Relaxed surfaces of Ta2Sc6C7 (C2/m)

Miller indices refer to the conventional cell with roughly a = 11.2 Å, b = 6.5 Å, c = 10.8 Å, beta = 99.9°. A slab's termination, or an adsorbate's site, needn't be the most stable one. Unless it was free, the lattice is the bulk crystal's, which may come from another functional.

A (001) slab (14 C, 12 Sc and 4 Ta atoms, net moment 3.8 μB), relaxed in r2SCAN with the first 15 atoms held:
30
Lattice="6.4615 0 0 -3.2307 5.6134 0 0 0 24.3575" pbc="T T F"
Ta 0 0.94 10.116
Ta 3.231 0.94 10.116
Ta -1.615 3.747 10.116
Ta 1.615 3.747 10.116
C 3.231 2.812 11.331
C 1.609 0.008 11.353
C 4.852 0.008 11.353
C 0 2.805 11.359
Sc 1.68 1.913 12.733
Sc 4.781 1.913 12.733
Sc 3.231 4.62 12.736
Sc 0 4.685 12.781
C 3.231 0.934 14.106
C -1.642 3.759 14.149
C 1.642 3.759 14.149
Sc 1.618 0.004 7.587
Sc 4.844 0.004 7.587
Sc 0 2.815 7.586
Sc 3.231 2.813 7.584
C 1.616 1.877 8.8
C 4.845 1.877 8.8
C 0 4.682 8.81
C 3.231 4.68 8.798
Sc 1.704 0.06 15.292
Sc 4.758 0.06 15.292
Sc 3.231 2.832 15.277
Sc 0 2.664 15.626
C 1.922 1.714 16.816
C 4.54 1.714 16.816
C 3.231 1.567 17.071

A (11-1) slab (28 C, 24 Sc and 8 Ta atoms, net moment 2.7 μB), relaxed in r2SCAN with the first 22 atoms held:
60
Lattice="6.4768 0 0 1.624 11.7469 0 0 0 24.8722" pbc="T T F"
C 2.4 1.067 10.684
Sc 0.861 2.74 10.992
Sc 3.981 2.746 10.997
C 2.428 4.387 11.262
C 5.667 4.364 11.265
Ta 0.812 5.873 11.637
Ta 4.05 5.873 11.637
C 2.433 7.383 12.009
C 5.673 7.36 12.012
Sc 4.12 9.001 12.277
Sc 7.24 9.007 12.282
C 5.701 10.68 12.59
Sc 2.496 0.644 12.923
Sc 5.601 0.604 13.034
C 0.815 2.16 13.211
C 4.055 2.212 13.223
Sc 2.434 3.812 13.464
Sc 5.67 3.797 13.55
C 0.822 5.474 13.846
C 4.05 5.48 13.845
Ta 2.439 6.985 14.207
Ta 5.677 6.985 14.207
Sc 3.931 10.605 7.594
Sc 7.323 10.57 7.62
C 0.753 0.325 7.907
C 4.033 0.108 7.999
Sc 5.634 1.864 8.068
Sc 2.431 1.749 8.438
C 0.797 3.376 8.736
C 4.048 3.369 8.738
C 2.401 9.645 8.96
Ta 2.421 4.729 9.219
Ta 5.665 4.734 9.261
C 4.078 6.256 9.447
C 7.261 6.256 9.45
C 3.72 9.629 9.642
C 7.559 9.561 9.62
Sc 5.684 7.825 9.707
Sc 2.432 7.671 9.811
Sc 5.485 11.122 10.206
Sc 2.397 11.522 10.171
C 4.051 8.542 14.552
C 7.309 8.535 14.556
Sc 5.674 10.24 14.813
Sc 2.452 10.242 14.934
C 5.686 0.088 15.311
Sc 0.736 1.696 15.422
Sc 4.14 1.71 15.446
C 2.433 0.163 15.486
C 5.674 3.384 15.936
Sc 0.736 5.018 16.094
Sc 4.141 5.021 16.093
C 2.441 6.631 16.418
C 5.677 6.648 16.39
Ta 4.059 8.093 16.562
Ta 7.299 8.099 16.563
C 2.434 9.563 17.137
C 5.684 9.547 17.16
Sc 7.287 11.007 17.337
Sc 4.068 10.977 17.419

A (11-2) slab (42 C, 36 Sc and 12 Ta atoms, net moment 4.2 μB), relaxed in r2SCAN with the first 33 atoms held:
90
Lattice="6.4768 0 0 -1.5991 14.8853 0 0 0 26.7838" pbc="T T F"
Sc 0.891 10.071 11.218
Sc 4.011 10.078 11.221
C 2.43 8.394 11.506
Sc 0.906 6.673 11.667
Sc 4.012 6.674 11.785
C 2.452 5.098 12.045
C 5.692 5.152 12.038
Sc 0.837 3.498 12.285
Sc 4.073 3.513 12.372
C 2.458 1.817 12.59
C 5.685 1.821 12.586
Ta 0.83 0.279 12.77
Ta 4.068 0.279 12.77
C 4.08 13.627 12.95
C 0.853 13.623 12.953
Sc 2.465 11.931 13.167
Sc -0.776 11.946 13.254
C 0.846 10.292 13.501
C 4.086 10.346 13.494
Sc 2.526 8.77 13.755
Sc -0.845 8.771 13.872
C 4.108 7.05 14.033
Sc 2.526 5.366 14.318
Sc 5.647 5.373 14.321
C 4.079 3.734 14.636
C 0.84 3.755 14.626
Ta 2.457 2.21 14.798
Ta 5.695 2.21 14.798
C 0.834 0.686 14.959
C 4.074 0.665 14.97
Sc 0.788 13.939 15.277
Sc 4.145 13.932 15.274
C -0.793 12.255 15.563
Sc 3.997 2.539 7.472
Sc 0.905 2.557 7.488
C 2.444 1.137 7.827
Sc -0.7 14.314 8.266
Sc 2.385 14.317 8.272
C 4.074 12.839 8.544
C 0.841 12.807 8.557
C 5.687 3.052 8.879
C 0.826 9.852 8.924
C 4.081 9.856 8.91
Ta -0.784 11.294 8.918
Ta 2.462 11.304 8.881
Sc -0.786 8.106 8.952
Sc 2.446 8.136 9.22
C 0.82 6.556 9.437
C 0.532 3.135 9.539
C 4.358 3.147 9.512
C 4.058 6.588 9.486
Sc 2.46 4.981 9.66
Sc 5.681 5.109 9.793
Sc 2.449 1.549 10.143
Sc 5.678 1.447 10.43
C -0.767 14.784 10.518
C 2.453 14.787 10.512
Ta 0.838 13.273 10.806
Ta 4.09 13.27 10.768
C -0.781 11.691 10.922
C 2.46 11.714 10.907
Sc 4.147 10.572 15.725
Sc 0.799 10.581 15.88
C -0.768 9.009 16.135
C 2.476 9.045 16.112
Sc 0.857 7.428 16.329
Sc 4.091 7.403 16.268
C 2.459 5.692 16.62
C 5.72 5.687 16.623
Ta 0.842 4.137 16.722
Ta 4.081 4.083 16.772
C 2.461 2.596 17.063
C 5.693 2.592 17.068
Sc 4.073 0.869 17.21
Sc 0.829 0.882 17.278
C 4.042 14.103 17.564
C 0.854 14.226 17.558
Sc -0.697 12.68 17.767
C 0.932 10.935 18.177
Sc 2.321 12.806 18.166
Sc -0.646 9.207 18.342
Sc 2.408 9.22 18.338
Ta 2.483 6.108 18.624
Ta 5.708 6.106 18.625
C 0.858 7.523 18.607
C 4.097 7.533 18.661
C 4.085 4.512 19.019
C 0.849 4.557 19.028
Sc 2.427 3.115 19.22
Sc 5.738 3.118 19.226
